Relaxed point defects in Ba2CeO4 (Pbam)

Each is one defect in a periodic cell, named by the atoms that it adds and removes. Nearby atoms may have rearranged, and its site needn't be the most stable one. Unless it was free, the lattice is the bulk crystal's, which may come from another functional.

One O vacancy (Ba16Ce8O31, charge +2), relaxed in r2SCAN:
55
Lattice="-6.4555 0 7.3875 -6.4555 0 -7.3875 0 -10.8912 0" pbc="T T T"
O -7.279 -8.919 -5.567
O -5.548 -1.896 -5.598
Ce -6.61 -0.052 -5.373
O -5.152 -10.415 -3.713
Ba -9.331 -8.936 -3.691
Ba -6.07 -7.385 -3.686
O -8.322 -5.949 -3.69
O -4.582 -4.957 -3.716
Ba -6.855 -3.553 -3.69
Ba -3.656 -1.97 -3.7
O -7.894 -0.491 -3.669
O -4.068 -7.447 -1.853
Ce -9.679 -5.483 -1.851
Ce -3.22 -5.432 -1.852
O -2.341 -3.418 -1.857
O -7.316 -8.894 -1.843
O -10.587 -7.496 -1.809
O -8.783 -3.493 -1.841
O -5.609 -1.993 -1.83
Ce -6.463 0 -1.799
O -5.089 -10.405 0
Ba -9.188 -8.857 0
Ba -2.817 -8.946 -0.001
Ba -5.996 -7.372 -0.002
Ba -12.561 -7.231 -0.001
O -8.343 -6.056 -0.002
O -1.862 -5.89 -0.001
O -4.576 -4.963 0
O -11.023 -4.918 -0.002
Ba -6.797 -3.578 0.001
Ba -0.391 -3.464 -0.001
Ba -9.972 -2.089 -0.001
Ba -3.606 -1.922 -0.002
O -1.257 -0.457 -0.002
O -7.883 -0.43 -0.003
Ce -6.463 -10.889 1.798
O -7.317 -8.892 1.842
O -10.588 -7.498 1.809
Ce -9.679 -5.482 1.849
O -8.781 -3.491 1.84
O -5.608 -1.992 1.831
O -4.068 -7.446 1.852
Ce -3.219 -5.432 1.852
O -2.341 -3.417 1.854
O -5.152 -10.415 3.71
Ba -9.33 -8.938 3.69
Ba -6.07 -7.383 3.685
O -8.322 -5.948 3.689
O -4.582 -4.957 3.717
Ba -6.853 -3.552 3.689
Ba -3.655 -1.971 3.699
O -7.893 -0.492 3.667
Ce -6.611 -0.051 5.373
O -7.28 -8.918 5.563
O -5.548 -1.894 5.598

One O vacancy (Ba16Ce8O31, charge +1, atomic moments summing to 0.5 μB), relaxed in r2SCAN:
55
Lattice="-6.4555 0 7.3875 -6.4555 0 -7.3875 0 -10.8912 0" pbc="T T T"
O -7.307 -8.891 -5.551
O -5.56 -1.961 -5.569
Ce -6.577 -0.045 -5.409
O -5.127 -10.415 -3.677
Ba -9.323 -8.946 -3.69
Ba -6.074 -7.386 -3.692
O -8.317 -5.937 -3.693
O -4.584 -4.959 -3.705
Ba -6.849 -3.542 -3.694
Ba -3.65 -1.958 -3.7
O -7.874 -0.491 -3.676
O -4.08 -7.445 -1.852
Ce -9.68 -5.467 -1.85
O -2.351 -3.431 -1.854
O -7.321 -8.889 -1.841
O -10.572 -7.471 -1.824
Ce -3.221 -5.439 -1.85
O -8.789 -3.474 -1.843
O -5.601 -2.001 -1.832
Ce -6.456 0 -1.812
O -5.087 -10.403 0
Ba -2.812 -8.954 -0.001
Ba -9.215 -8.879 -0.001
Ba -6.013 -7.373 -0.001
Ba -12.553 -7.281 0
O -8.333 -6.014 -0.001
O -1.862 -5.905 -0.001
O -4.584 -4.967 0
O -11.028 -4.93 0
Ba -6.81 -3.558 0.001
Ba -0.386 -3.477 0
Ba -10.008 -2.044 -0.001
Ba -3.605 -1.923 -0.001
O -7.855 -0.451 -0.002
O -1.307 -0.471 -0.002
O -7.322 -8.889 1.838
O -10.572 -7.472 1.824
Ce -9.68 -5.467 1.849
Ce -3.221 -5.439 1.849
O -8.79 -3.473 1.842
O -5.6 -2 1.832
Ce -6.457 0.001 1.81
O -4.08 -7.445 1.852
O -2.351 -3.43 1.852
O -5.128 -10.415 3.676
Ba -9.322 -8.946 3.69
Ba -6.075 -7.386 3.69
O -8.317 -5.937 3.691
O -4.584 -4.96 3.705
Ba -6.849 -3.542 3.692
Ba -3.649 -1.958 3.699
O -7.874 -0.492 3.673
Ce -6.578 -0.045 5.407
O -7.307 -8.89 5.549
O -5.561 -1.96 5.569

One Ba vacancy (Ba15Ce8O32, charge -2), loosely relaxed in r2SCAN:
55
Lattice="-6.4555 0 7.3875 -6.4555 0 -7.3875 0 -10.8912 0" pbc="T T T"
O -5.633 -2.069 -5.574
Ce -6.462 -0.037 -5.561
O -7.36 -8.996 -5.428
Ba -6.086 -7.351 -3.886
O -8.304 -5.859 -3.752
O -5.082 -10.47 -3.727
Ba -9.316 -9.017 -3.705
O -4.605 -4.888 -3.727
Ba -6.882 -3.492 -3.709
Ba -3.653 -1.961 -3.714
O -7.818 -0.575 -3.671
O -7.343 -8.889 -1.888
O -10.433 -7.434 -1.932
O -4.132 -7.417 -1.91
Ce -3.293 -5.415 -1.852
O -8.782 -3.433 -1.865
Ce -6.474 -10.87 -1.841
Ce -9.663 -5.442 -1.839
O -2.379 -3.411 -1.813
O -5.57 -1.983 -1.832
O -11.5 -10.579 -0.003
O -5.113 -10.326 -0.001
Ba -9.505 -8.864 0
Ba -2.538 -8.693 0
Ba -6.053 -7.469 0
O -8.291 -5.949 -0.001
O -2.032 -5.946 -0.002
O -4.683 -4.976 -0.003
O -10.859 -4.746 -0.002
Ba -0.372 -3.761 0
Ba -6.837 -3.492 0
Ba -10.082 -1.981 -0.001
Ba -3.588 -1.823 -0.003
O -7.798 -0.511 -0.002
O -1.389 -0.402 -0.005
Ce -6.474 -10.871 1.839
Ce -9.664 -5.439 1.834
Ce -3.296 -5.419 1.846
O -2.382 -3.413 1.807
O -5.569 -1.982 1.828
O -7.345 -8.891 1.884
O -10.433 -7.429 1.927
O -4.133 -7.421 1.908
O -8.781 -3.433 1.86
O -5.08 -10.466 3.721
Ba -9.322 -9.015 3.697
O -8.303 -5.858 3.744
O -4.606 -4.888 3.722
Ba -6.882 -3.489 3.701
Ba -3.652 -1.956 3.707
O -7.821 -0.574 3.667
Ba -6.085 -7.348 3.879
O -7.361 -8.999 5.42
O -5.632 -2.071 5.569
Ce -6.459 -0.039 5.552

One Ce vacancy (Ba16Ce7O32, charge -4), relaxed in r2SCAN:
55
Lattice="-6.4555 0 7.3875 -6.4555 0 -7.3875 0 -10.8912 0" pbc="T T T"
O -7.582 -8.358 -5.541
O -5.326 -2.532 -5.54
Ba -9.227 -9.079 -3.7
Ba -6.084 -7.447 -3.708
Ba -6.825 -3.444 -3.709
Ba -3.68 -1.815 -3.699
O -8.25 -5.82 -3.637
O -4.657 -5.071 -3.637
O -4.844 -10.36 -3.176
O -8.062 -0.533 -3.175
O -10.487 -7.441 -1.925
O -2.418 -3.45 -1.923
O -7.311 -8.808 -1.809
O -4.031 -7.445 -1.772
Ce -9.679 -5.446 -1.849
Ce -3.226 -5.447 -1.849
O -8.876 -3.451 -1.771
O -5.595 -2.087 -1.808
Ce -6.452 -0.002 -1.826
O -11.296 -10.358 -0.516
O -1.61 -0.533 -0.515
O -1.797 -5.823 -0.06
O -11.109 -5.071 -0.063
Ba -2.771 -9.077 0.006
Ba -9.252 -8.905 -0.023
Ba -12.539 -7.448 0.013
Ba -6.034 -7.363 0.006
O -8.329 -5.912 0.035
O -4.577 -4.983 0.038
Ba -6.872 -3.531 0.008
Ba -0.366 -3.445 0.014
Ba -3.655 -1.987 -0.024
Ba -10.135 -1.814 0.005
O -5.07 -10.43 0.111
O -7.836 -0.46 0.111
O -7.292 -8.818 1.847
O -10.534 -7.416 1.846
O -4.138 -7.427 1.847
Ce -3.121 -5.529 1.845
Ce -9.785 -5.363 1.843
O -8.77 -3.465 1.845
O -2.373 -3.476 1.845
O -5.615 -2.073 1.848
Ce -6.453 0 1.849
O -5.07 -10.431 3.59
O -8.331 -5.909 3.649
O -7.837 -0.462 3.59
Ba -9.254 -8.908 3.717
Ba -6.035 -7.359 3.685
O -4.575 -4.981 3.651
Ba -6.873 -3.531 3.686
Ba -3.653 -1.986 3.717
Ce -6.453 -10.89 5.526
O -7.312 -8.806 5.501
O -5.595 -2.084 5.503

One interstitial O atom (Ba16Ce8O33, charge -2), loosely relaxed in r2SCAN:
57
Lattice="-6.4555 0 7.3875 -6.4555 0 -7.3875 0 -10.8912 0" pbc="T T T"
Ce -6.141 -10.789 -5.546
O -7.23 -8.858 -5.545
O -5.698 -2.058 -5.545
Ba -3.633 -1.851 -3.75
Ba -9.251 -8.972 -3.707
Ba -6.061 -7.374 -3.652
O -8.323 -5.924 -3.701
O -4.606 -4.959 -3.689
Ba -6.845 -3.49 -3.693
O -7.806 -0.483 -3.673
O -5.26 -10.124 -3.393
O -10.55 -7.417 -1.881
Ce -3.222 -5.435 -1.857
O -8.807 -3.443 -1.855
O -5.559 -2.014 -1.858
Ce -6.511 -10.879 -1.82
O -7.416 -8.845 -1.782
O -4.093 -7.414 -1.819
Ce -9.682 -5.439 -1.848
O -2.353 -3.438 -1.846
O -11.713 -10.123 -0.31
Ba -2.797 -8.974 0.009
Ba -12.514 -7.372 -0.049
Ba -6.084 -7.381 0.001
O -8.304 -5.882 0.016
O -1.869 -5.928 -0.002
O -11.055 -4.956 -0.007
O -4.602 -4.947 -0.005
Ba -6.853 -3.484 -0.01
Ba -0.393 -3.494 -0.007
Ba -3.602 -1.902 -0.011
Ba -10.086 -1.845 0.045
O -7.747 -0.586 -0.011
O -1.349 -0.485 -0.03
O -5.064 -10.39 0.063
Ba -9.355 -9.048 0.063
O -10.316 -10.803 1.844
O -7.291 -8.878 1.844
O -10.578 -7.401 1.846
O -4.092 -7.441 1.844
Ce -9.695 -5.424 1.848
Ce -3.241 -5.439 1.843
O -8.828 -3.423 1.842
O -2.385 -3.447 1.845
O -5.557 -2.019 1.846
Ce -6.444 -0.009 1.848
O -5.064 -10.39 3.632
Ba -9.355 -9.049 3.626
Ba -6.083 -7.383 3.688
O -8.297 -5.882 3.67
O -4.607 -4.949 3.69
Ba -6.857 -3.484 3.698
Ba -3.603 -1.9 3.703
O -7.754 -0.586 3.703
Ce -6.509 -10.88 5.506
O -7.417 -8.845 5.472
O -5.562 -2.018 5.548

One interstitial O atom (Ba16Ce8O33, charge -1, atomic moments summing to 0.9 μB), loosely relaxed in r2SCAN:
57
Lattice="-6.4555 0 7.3875 -6.4555 0 -7.3875 0 -10.8912 0" pbc="T T T"
Ce -6.34 -10.871 -5.541
O -7.258 -8.885 -5.543
O -5.698 -2.06 -5.541
Ba -9.276 -8.957 -3.696
Ba -6.062 -7.366 -3.671
O -8.312 -5.92 -3.696
O -4.612 -4.956 -3.687
Ba -6.856 -3.504 -3.681
Ba -3.642 -1.867 -3.733
O -7.805 -0.463 -3.711
O -5.099 -10.355 -3.432
O -10.551 -7.417 -1.862
Ce -3.233 -5.425 -1.853
O -2.368 -3.425 -1.857
O -7.349 -8.857 -1.828
O -4.095 -7.419 -1.839
Ce -9.687 -5.423 -1.848
O -8.822 -3.425 -1.845
O -5.578 -2.026 -1.839
Ce -6.478 -0.004 -1.815
O -11.552 -10.354 -0.261
Ba -2.817 -8.956 -0.003
Ba -9.301 -8.948 0.034
Ba -12.517 -7.367 -0.028
Ba -6.065 -7.368 -0.007
O -8.313 -5.896 0.001
O -1.858 -5.92 -0.006
O -11.064 -4.954 -0.014
O -4.597 -4.951 0.001
Ba -6.852 -3.492 -0.003
Ba -0.399 -3.501 -0.018
Ba -10.097 -1.868 0.032
Ba -3.612 -1.91 -0.004
O -7.781 -0.526 -0.022
O -1.347 -0.464 0.014
O -5.073 -10.395 0.052
Ce -6.452 -10.884 1.843
O -10.461 -10.637 1.834
O -7.291 -8.862 1.843
O -10.579 -7.374 1.844
O -4.084 -7.44 1.845
Ce -9.696 -5.409 1.843
Ce -3.231 -5.437 1.843
O -8.826 -3.415 1.844
O -2.378 -3.442 1.843
O -5.576 -2.002 1.845
O -5.078 -10.397 3.645
Ba -9.305 -8.953 3.652
Ba -6.067 -7.367 3.694
O -8.312 -5.894 3.684
O -4.6 -4.951 3.686
Ba -6.854 -3.491 3.691
Ba -3.612 -1.91 3.691
O -7.785 -0.522 3.711
O -7.351 -8.858 5.515
O -5.58 -2.023 5.528
Ce -6.482 -0.003 5.508

One interstitial Ba atom (Ba17Ce8O32, charge +2), loosely relaxed in r2SCAN:
57
Lattice="-6.4555 0 7.3875 -6.4555 0 -7.3875 0 -10.8912 0" pbc="T T T"
O -7.344 -8.915 -5.546
O -5.466 -1.938 -5.544
Ce -6.569 -0.041 -5.549
O -5.062 -10.386 -3.711
Ba -9.29 -8.972 -3.731
Ba -6.061 -7.387 -3.723
O -8.318 -5.948 -3.727
O -4.558 -4.905 -3.671
Ba -6.878 -3.554 -3.731
O -7.829 -0.495 -3.702
Ba -3.723 -2.27 -3.466
O -7.249 -8.868 -1.905
O -10.606 -7.401 -1.932
Ce -9.683 -5.451 -1.921
O -8.76 -3.497 -1.935
Ce -6.456 0.001 -1.852
O -4.149 -7.397 -1.768
Ce -3.224 -5.445 -1.788
O -2.302 -3.493 -1.767
O -5.661 -2.024 -1.796
Ba -9.19 -8.635 -0.229
Ba -10.179 -2.261 -0.238
O -11.517 -10.382 0.006
O -5.077 -10.398 0
Ba -2.834 -8.975 0.03
Ba -12.517 -7.388 0.02
Ba -6.034 -7.342 0.028
O -8.354 -5.985 -0.026
O -1.867 -5.951 0.021
O -11.013 -4.905 -0.03
O -4.587 -4.944 0.019
Ba -0.423 -3.552 0.03
Ba -6.846 -3.504 0.019
Ba -3.617 -1.919 0.031
O -7.843 -0.51 0.006
O -1.376 -0.497 -0.005
Ce -6.334 -10.852 1.845
O -7.439 -8.956 1.845
O -10.484 -7.475 1.843
O -4.102 -7.465 1.842
Ce -9.686 -5.444 1.844
Ce -3.229 -5.447 1.844
O -8.885 -3.411 1.839
O -2.355 -3.429 1.844
O -5.562 -1.978 1.843
Ba -9.676 -0.009 1.84
O -5.077 -10.398 3.69
Ba -6.031 -7.338 3.658
O -8.353 -5.986 3.71
O -4.593 -4.942 3.663
Ba -6.852 -3.502 3.663
Ba -3.619 -1.917 3.657
O -7.848 -0.509 3.681
Ba -9.191 -8.629 3.917
O -5.664 -2.028 5.482
Ce -6.456 -0.003 5.535
O -7.25 -8.869 5.589

O in place of one Ba atom (Ba15Ce8O33, charge -2), loosely relaxed in r2SCAN:
56
Lattice="-6.4555 0 7.3875 -6.4555 0 -7.3875 0 -10.8912 0" pbc="T T T"
O -5.606 -2.085 -5.555
Ce -6.443 -0.06 -5.547
O -7.347 -9.016 -5.407
Ba -6.083 -7.362 -3.869
O -5.068 -10.493 -3.711
Ba -9.322 -9.034 -3.695
O -8.308 -5.87 -3.718
O -4.596 -4.912 -3.692
Ba -6.865 -3.505 -3.694
Ba -3.647 -1.98 -3.696
O -7.797 -0.599 -3.657
O -7.318 -8.912 -1.877
O -10.409 -7.449 -1.913
O -4.095 -7.427 -1.896
Ce -3.259 -5.443 -1.896
Ce -9.637 -5.458 -1.802
O -8.751 -3.452 -1.844
O -2.395 -3.445 -1.795
O -5.557 -2.012 -1.809
Ce -6.452 -0.003 -1.819
O -1.181 -6.224 -1.069
O -11.486 -10.6 0.009
O -5.088 -10.343 0.02
Ba -9.485 -8.892 0.004
Ba -2.454 -8.7 -0.019
Ba -6.019 -7.5 0.04
O -8.266 -5.978 -0.005
O -4.617 -5.018 0.038
O -10.831 -4.737 0.001
Ba -0.333 -3.758 0.011
Ba -6.8 -3.541 0.013
Ba -10.052 -1.988 0.006
Ba -3.573 -1.844 0.016
O -7.781 -0.521 0.013
O -1.373 -0.433 0.022
O -1.842 -6.005 0.234
Ce -9.66 -5.46 1.821
O -2.39 -3.441 1.841
O -5.551 -2.02 1.84
O -7.328 -8.924 1.907
O -10.445 -7.46 1.925
Ce -3.341 -5.412 1.948
O -8.774 -3.439 1.853
Ce -6.451 -0.008 1.857
O -4.131 -7.417 1.959
O -8.323 -5.862 3.615
O -5.054 -10.52 3.739
Ba -9.318 -9.051 3.686
Ba -6.891 -3.521 3.704
Ba -3.638 -1.973 3.73
O -7.796 -0.646 3.661
O -4.602 -4.887 3.75
Ba -6.133 -7.344 4.004
O -7.372 -9.122 5.387
O -5.614 -2.127 5.578
Ce -6.44 -0.107 5.562

O in place of one Ba atom (Ba15Ce8O33, charge -4), loosely relaxed in r2SCAN:
56
Lattice="-6.4555 0 7.3875 -6.4555 0 -7.3875 0 -10.8912 0" pbc="T T T"
O -7.17 -5.587 -5.557
O -5.615 -2.081 -5.567
Ce -6.484 -0.077 -5.585
O -7.289 -9.015 -5.479
Ba -9.346 -9.032 -3.811
Ba -6.192 -7.301 -3.784
O -4.569 -4.813 -3.759
Ba -6.927 -3.616 -3.795
O -5.102 -10.557 -3.683
Ba -3.689 -1.996 -3.746
O -7.879 -0.612 -3.742
O -8.551 -6.241 -3.417
O -4.245 -7.392 -2.058
O -7.386 -9.005 -1.902
Ce -3.329 -5.411 -1.923
O -8.801 -3.497 -1.878
O -2.44 -3.342 -1.882
Ce -6.552 -0.095 -1.879
O -10.738 -7.53 -1.819
Ce -9.798 -5.522 -1.846
O -5.619 -2.086 -1.837
O -1.883 -5.912 -0.493
O -11.534 -10.478 -0.021
O -5.267 -10.449 -0.035
Ba -9.317 -8.911 -0.02
Ba -5.753 -7.68 -0.033
Ba -12.813 -7.465 0.019
O -8.357 -6.066 0.023
O -4.615 -5.115 -0.005
O -11.003 -4.859 -0.04
Ba -6.821 -3.698 -0.043
Ba -0.473 -3.617 -0.025
Ba -10.108 -2.021 -0.044
Ba -3.622 -1.77 -0.027
O -1.236 -0.726 -0.029
O -7.942 -0.523 -0.023
Ce -2.976 -5.567 1.78
Ce -9.721 -5.489 1.793
O -8.792 -3.479 1.779
O -2.537 -3.397 1.767
O -5.665 -2.073 1.778
Ce -6.553 -0.076 1.816
O -7.378 -8.967 1.874
O -10.564 -7.498 1.854
O -4.053 -7.438 1.905
O -5.108 -10.532 3.621
Ba -6.093 -7.358 3.634
O -8.33 -5.923 3.586
O -4.628 -4.926 3.686
Ba -6.91 -3.55 3.679
Ba -3.688 -2.036 3.651
O -7.864 -0.6 3.674
Ba -9.371 -9.007 3.848
O -7.261 -8.98 5.4
O -5.589 -2.062 5.489
Ce -6.476 -0.056 5.527

O in place of one Ba atom (Ba15Ce8O33, charge -1, atomic moments summing to 0.9 μB), loosely relaxed in r2SCAN:
56
Lattice="-6.4555 0 7.3875 -6.4555 0 -7.3875 0 -10.8912 0" pbc="T T T"
O -5.586 -2.069 -5.535
Ce -6.445 -0.054 -5.532
O -7.407 -9.054 -5.443
Ba -6.1 -7.395 -3.918
O -5.069 -10.463 -3.709
Ba -9.308 -9.025 -3.663
O -8.336 -5.89 -3.734
O -4.621 -4.927 -3.691
Ba -6.87 -3.503 -3.684
Ba -3.634 -1.953 -3.688
O -7.803 -0.584 -3.654
O -7.314 -8.914 -1.866
O -10.399 -7.418 -1.912
O -4.107 -7.432 -1.891
Ce -3.312 -5.457 -1.945
O -8.762 -3.436 -1.85
Ce -9.651 -5.44 -1.789
O -2.361 -3.519 -1.793
O -5.555 -2.012 -1.819
Ce -6.451 -0.001 -1.831
O -1.104 -6.327 -1.051
O -11.503 -10.605 -0.004
O -5.05 -10.375 0.023
Ba -9.503 -8.879 0.014
Ba -2.666 -8.909 0.02
Ba -6.06 -7.465 0.022
O -8.268 -5.941 -0.003
O -4.567 -5.006 0.024
O -10.843 -4.72 0.006
Ba -0.287 -3.627 0.018
Ba -6.81 -3.526 0.014
Ba -10.019 -1.957 0.014
Ba -3.588 -1.926 0.014
O -7.761 -0.504 0.017
O -1.363 -0.509 0.015
O -1.69 -6.128 0.18
Ce -9.66 -5.437 1.811
O -2.366 -3.498 1.824
O -5.555 -2.011 1.85
Ce -6.446 -10.889 1.862
O -7.311 -8.917 1.898
O -10.429 -7.427 1.929
O -4.118 -7.425 1.931
O -8.77 -3.421 1.867
Ce -3.348 -5.43 1.974
O -8.343 -5.872 3.632
O -5.076 -10.468 3.743
Ba -9.302 -9.017 3.682
O -4.619 -4.906 3.73
Ba -6.879 -3.505 3.704
Ba -3.636 -1.95 3.715
O -7.807 -0.572 3.689
Ba -6.11 -7.368 3.968
O -7.4 -9.035 5.492
O -5.595 -2.073 5.565
Ce -6.443 -0.064 5.572

O in place of one Ba atom (Ba15Ce8O33, charge -3, atomic moments summing to 0.9 μB), loosely relaxed in r2SCAN:
56
Lattice="-6.4555 0 7.3875 -6.4555 0 -7.3875 0 -10.8912 0" pbc="T T T"
O -7.286 -5.711 -5.627
O -5.594 -2.093 -5.558
Ce -6.479 -0.092 -5.583
O -7.275 -9.028 -5.482
Ba -9.349 -9.044 -3.858
Ba -6.161 -7.372 -3.773
Ba -6.935 -3.604 -3.785
O -7.888 -0.612 -3.751
O -5.106 -10.552 -3.678
O -4.593 -4.869 -3.732
Ba -3.691 -2.011 -3.727
O -8.384 -5.98 -3.477
O -4.209 -7.392 -2.042
O -7.394 -8.988 -1.925
O -10.653 -7.513 -1.879
Ce -3.299 -5.429 -1.916
O -8.811 -3.473 -1.856
O -2.435 -3.38 -1.879
Ce -6.562 -0.104 -1.888
Ce -9.76 -5.495 -1.843
O -5.634 -2.103 -1.848
O -1.84 -5.825 -0.336
O -11.019 -4.907 -0.052
O -11.545 -10.465 -0.031
O -5.286 -10.454 -0.038
Ba -9.319 -8.922 -0.029
Ba -5.765 -7.694 -0.038
Ba -12.782 -7.534 -0.001
O -8.354 -6.063 0.012
O -4.624 -5.121 -0.012
Ba -6.822 -3.692 -0.039
Ba -0.456 -3.558 -0.013
Ba -10.102 -2.015 -0.037
Ba -3.628 -1.756 -0.045
O -1.222 -0.758 -0.035
O -7.952 -0.516 -0.028
O -10.581 -7.513 1.848
Ce -9.727 -5.503 1.797
Ce -3.15 -5.487 1.795
O -8.802 -3.49 1.787
O -2.538 -3.382 1.765
O -5.654 -2.082 1.773
Ce -6.562 -0.082 1.82
O -7.384 -8.959 1.871
O -4.102 -7.403 1.933
O -5.102 -10.535 3.617
Ba -6.112 -7.372 3.65
O -8.33 -5.916 3.63
O -4.621 -4.937 3.665
Ba -6.905 -3.542 3.673
Ba -3.691 -2.022 3.657
O -7.872 -0.606 3.686
Ba -9.358 -9.026 3.842
O -7.254 -8.978 5.402
O -5.587 -2.079 5.493
Ce -6.474 -0.071 5.522

O in place of one Ba atom (Ba15Ce8O33, charge +1, atomic moments summing to 0.9 μB), loosely relaxed in r2SCAN:
56
Lattice="-6.4555 0 7.3875 -6.4555 0 -7.3875 0 -10.8912 0" pbc="T T T"
O -7.474 -9.038 -5.505
O -5.611 -2.016 -5.549
Ce -6.479 -0.025 -5.535
Ba -6.117 -7.405 -3.932
O -8.343 -5.907 -3.763
O -5.097 -10.386 -3.736
O -4.63 -4.93 -3.722
Ba -6.861 -3.499 -3.696
Ba -3.633 -1.887 -3.682
O -7.814 -0.545 -3.67
Ba -9.307 -9.023 -3.63
Ce -3.351 -5.438 -1.989
O -7.335 -8.918 -1.863
O -10.466 -7.393 -1.937
O -4.134 -7.434 -1.868
O -8.784 -3.44 -1.863
Ce -6.474 -10.89 -1.826
Ce -9.672 -5.436 -1.796
O -2.347 -3.532 -1.804
O -5.564 -1.993 -1.831
O -1.441 -6.44 -0.336
O -11.551 -10.593 -0.067
O -1.393 -0.429 -0.088
Ba -9.527 -8.878 0.001
Ba -6.127 -7.423 -0.033
O -8.291 -5.918 -0.003
O -4.492 -5 0.013
O -10.861 -4.736 0.009
Ba -0.279 -3.621 0.002
Ba -6.815 -3.513 0.014
Ba -10.026 -1.959 0.013
Ba -3.597 -1.959 -0.007
O -7.803 -0.491 0.035
O -5.124 -10.397 0.051
Ba -2.934 -9.009 0.104
Ce -9.672 -5.439 1.801
O -2.331 -3.511 1.794
Ce -6.503 -10.873 1.855
O -7.335 -8.891 1.898
O -4.105 -7.443 1.879
O -8.776 -3.427 1.888
O -5.593 -1.971 1.874
O -10.408 -7.439 1.95
Ce -3.309 -5.43 1.965
Ba -9.317 -8.91 3.732
Ba -6.021 -7.316 3.742
O -8.347 -5.944 3.737
O -4.63 -4.931 3.652
Ba -6.881 -3.529 3.71
Ba -3.629 -1.937 3.701
O -5.144 -10.395 3.804
O -7.852 -0.391 3.843
O -5.602 -2.052 5.546
Ce -6.414 -0.082 5.589
O -7.311 -8.355 5.917
O -6.909 -7.361 6.81

O in place of one Ce atom (Ba16Ce7O33, charge +2, atomic moments summing to 1.7 μB), loosely relaxed in r2SCAN:
56
Lattice="-6.4555 0 7.3875 -6.4555 0 -7.3875 0 -10.8912 0" pbc="T T T"
O -7.001 -10.724 -6.536
O -5.659 -1.675 -5.684
O -6.651 -0.689 -5.358
O -8.262 -5.902 -3.699
O -4.668 -4.931 -3.692
Ba -6.89 -3.442 -3.692
Ba -3.643 -1.795 -3.652
Ba -6.016 -7.308 -3.603
Ba -9.388 -9.027 -3.498
O -4.722 -10.305 -2.921
O -8.171 -0.474 -2.935
O -10.589 -7.369 -1.854
Ce -9.692 -5.403 -1.856
O -2.389 -3.378 -1.855
Ce -6.451 -10.844 -1.786
O -7.277 -8.769 -1.81
O -4.115 -7.36 -1.798
Ce -3.244 -5.376 -1.842
O -8.825 -3.444 -1.844
O -5.639 -2.021 -1.848
O -11.008 -10.29 -0.922
Ba -2.962 -8.978 -0.09
Ba -10.004 -1.781 -0.126
Ba -9.189 -8.821 0.038
Ba -12.469 -7.33 -0.046
Ba -6.05 -7.278 0.049
O -8.367 -5.915 0.044
O -1.828 -5.94 -0.002
O -11.111 -4.961 -0.002
O -4.567 -4.907 0.029
Ba -6.897 -3.524 0.018
Ba -0.418 -3.484 -0.034
Ba -3.739 -1.994 0.009
O -1.472 -0.529 -0.039
O -5.11 -10.41 0.081
O -7.791 -0.4 0.087
O -8.948 -3.371 1.838
O -2.343 -3.438 1.83
O -5.659 -2.024 1.844
Ce -6.468 -10.871 1.851
O -7.287 -8.804 1.867
O -3.954 -7.508 1.862
O -10.66 -7.436 1.86
Ce -9.761 -5.389 1.853
Ce -3.175 -5.447 1.857
O -5.091 -10.412 3.561
Ba -9.22 -8.814 3.721
Ba -6.045 -7.275 3.665
O -8.366 -5.899 3.684
O -4.581 -4.925 3.672
Ba -6.906 -3.487 3.674
Ba -3.672 -1.984 3.661
O -7.801 -0.416 3.758
Ce -6.324 -10.82 5.437
O -5.627 -1.975 5.521
O -7.291 -8.866 5.584

O in place of one Ce atom (Ba16Ce7O33, charge -2), loosely relaxed in r2SCAN:
56
Lattice="-6.4555 0 7.3875 -6.4555 0 -7.3875 0 -10.8912 0" pbc="T T T"
O -6.634 -10.586 -6.606
O -5.153 -2.848 -5.563
O -7.887 -7.711 -5.541
Ba -9.217 -9.074 -3.719
Ba -6.081 -7.41 -3.674
Ba -6.807 -3.473 -3.692
Ba -3.696 -1.818 -3.729
O -4.686 -5.091 -3.578
O -8.186 -5.794 -3.485
O -4.875 -10.351 -3.239
O -8.062 -0.528 -3.229
O -10.529 -7.593 -1.925
Ce -9.691 -5.498 -1.85
Ce -3.223 -5.398 -1.859
O -2.372 -3.319 -1.934
Ce -6.452 -0.005 -1.863
O -7.339 -8.836 -1.799
O -5.565 -2.063 -1.789
O -4.004 -7.462 -1.75
O -8.905 -3.447 -1.737
O -1.732 -5.796 -0.232
O -11.153 -5.12 -0.148
O -11.805 -10.386 0.032
Ba -2.822 -9 0.005
Ba -9.263 -8.876 0.009
Ba -12.57 -7.417 -0.016
Ba -6.052 -7.299 -0.022
O -4.508 -4.954 0
Ba -6.853 -3.598 -0.028
Ba -0.32 -3.503 -0.022
Ba -3.635 -2.065 0.016
Ba -10.078 -1.893 0.013
O -1.171 -0.516 0.007
O -4.999 -10.487 0.099
O -8.4 -5.97 0.059
O -7.883 -0.412 0.103
Ce -6.439 -0.004 1.75
O -7.295 -8.854 1.805
O -4.219 -7.472 1.808
O -10.615 -7.382 1.823
Ce -2.914 -5.727 1.839
Ce -9.884 -5.286 1.832
O -2.271 -3.601 1.819
O -8.712 -3.455 1.806
O -5.607 -2.059 1.808
O -5.072 -10.43 3.635
O -8.376 -5.885 3.622
Ba -6.856 -3.574 3.647
O -7.819 -0.472 3.624
Ba -9.301 -8.838 3.672
Ba -6.046 -7.329 3.653
O -4.522 -5.041 3.676
Ba -3.589 -2.102 3.665
Ce -6.453 -0.011 5.278
O -7.334 -8.953 5.475
O -5.561 -1.957 5.46
